Relaxed structures from a DFT study of the aqueous oxidation of the Ga-As bond of Ga(OH)2(H2O)-AsH2 (a cluster model of GaAs) by H2O2; 1 further explicit water, multistep oxidation

They can include metastable forms and fragments. Learned potentials proposed many of the starting structures.

The reactants' complex (1 As, 1 Ga, 10 H and 6 O atoms, singlet), relaxed in B3LYP-D4 in a continuum of water:
18
pbc="F F F"
O -0.114 -0.159 -1.675
Ga 1.142 -0.154 -0.295
O 0.766 1.504 0.496
O 0.14 -1.357 1.016
As 3.407 -1.001 -0.448
O -1.491 1.455 1.852
O -1.969 0.118 1.597
O -2.645 0.201 -0.942
H 0.021 -0.893 -2.293
H 1.491 1.805 1.064
H -0.677 -0.868 1.347
H 0.657 -1.607 1.8
H 3.811 0.101 -1.425
H 3.037 -1.964 -1.573
H -0.609 1.485 1.357
H -2.337 0.18 0.658
H -1.711 0.076 -1.282
H -2.917 1.078 -1.255

The products' complex (1 As, 1 Ga, 10 H and 6 O atoms, singlet), relaxed in B3LYP-D4 in a continuum of water:
18
pbc="F F F"
O 1.262 -0.844 2.486
Ga 0.024 -0.396 1.2
O -1.37 -1.552 0.861
O -0.597 1.331 1.452
As 2.115 -1.769 -1.134
O 0.967 -0.41 -0.498
O -1.865 2.245 -0.725
O -0.408 0.705 -2.389
H 1.641 -1.719 2.318
H -1.905 -1.71 1.653
H 0.1 1.935 1.75
H -1.429 1.937 0.119
H 3.18 -1.476 -0.083
H 1.487 -2.87 -0.282
H 0.461 0.019 -1.27
H -2.792 1.975 -0.646
H 0.125 1.285 -2.953
H -0.993 1.312 -1.858

An intermediate (1 As, 1 Ga, 10 H and 6 O atoms, singlet), relaxed in B3LYP-D4 in a continuum of water:
18
pbc="F F F"
O -1.63 0.389 -2.738
Ga -0.51 0.145 -1.293
O 1.069 1.12 -1.256
O 0.029 -1.621 -1.158
As -1.772 0.751 0.813
O 1.793 0.622 1.342
O -0.701 0.946 2.227
O 1.652 -2.108 0.936
H -2.052 1.261 -2.723
H 0.919 2.055 -1.46
H 1.059 -1.987 0.145
H -0.72 -2.235 -1.193
H -2.548 2.04 0.828
H -2.789 -0.226 1.334
H 1.639 0.901 0.404
H 0.251 0.831 1.929
H 1.855 -0.361 1.276
H 2.456 -2.523 0.588

An intermediate (1 As, 1 Ga, 10 H and 6 O atoms, singlet), relaxed in B3LYP-D4 in a continuum of water:
18
pbc="F F F"
O 2.871 1.394 0.174
Ga 1.146 0.784 0.284
O 0.159 1.59 1.621
O 1.228 -1.039 1.041
As -0.165 0.43 -1.772
O -1.563 -0.52 -1.426
O -0.763 -2.386 0.21
O -2.436 0.655 0.949
H 3.275 1.177 -0.68
H 0.144 2.554 1.52
H 0.434 -1.639 0.744
H 2.048 -1.518 0.834
H -0.628 1.707 -2.428
H 0.601 -0.246 -2.882
H -1.139 -1.701 -0.442
H -1.432 -2.486 0.904
H -2.202 0.226 0.089
H -1.577 1.017 1.26

An intermediate (1 As, 1 Ga, 10 H and 6 O atoms, singlet), relaxed in B3LYP-D4 in a continuum of water:
18
pbc="F F F"
O 1.255 0.771 0.751
Ga -0.584 0.738 0.432
O -0.986 -1.04 1.307
O 0.077 -2.771 -0.302
As -2.108 2.473 1.163
O 0.15 -0.628 -1.955
O -0.795 0.343 -1.419
O 2.44 0.757 -1.63
H 1.489 1.404 1.445
H -0.597 -1.809 0.766
H 0.969 -3.038 -0.032
H 0.206 -2.06 -0.982
H -1.825 2.162 2.631
H -3.299 1.518 1.115
H 2.423 1.64 -2.028
H 1.012 -0.127 -1.971
H -1.937 -1.213 1.404
H 2.11 0.88 -0.696

A reactant or product on its own (4 H and 3 O atoms, singlet), relaxed in B3LYP-D4 in a continuum of water:
7
pbc="F F F"
O 0.483 0.471 -1.368
O -0.87 -0.367 1.552
O -0.427 -1.251 0.502
H -0.195 1.114 -1.63
H 1.218 1.014 -1.038
H -0.116 -0.37 2.169
H -0.094 -0.611 -0.186
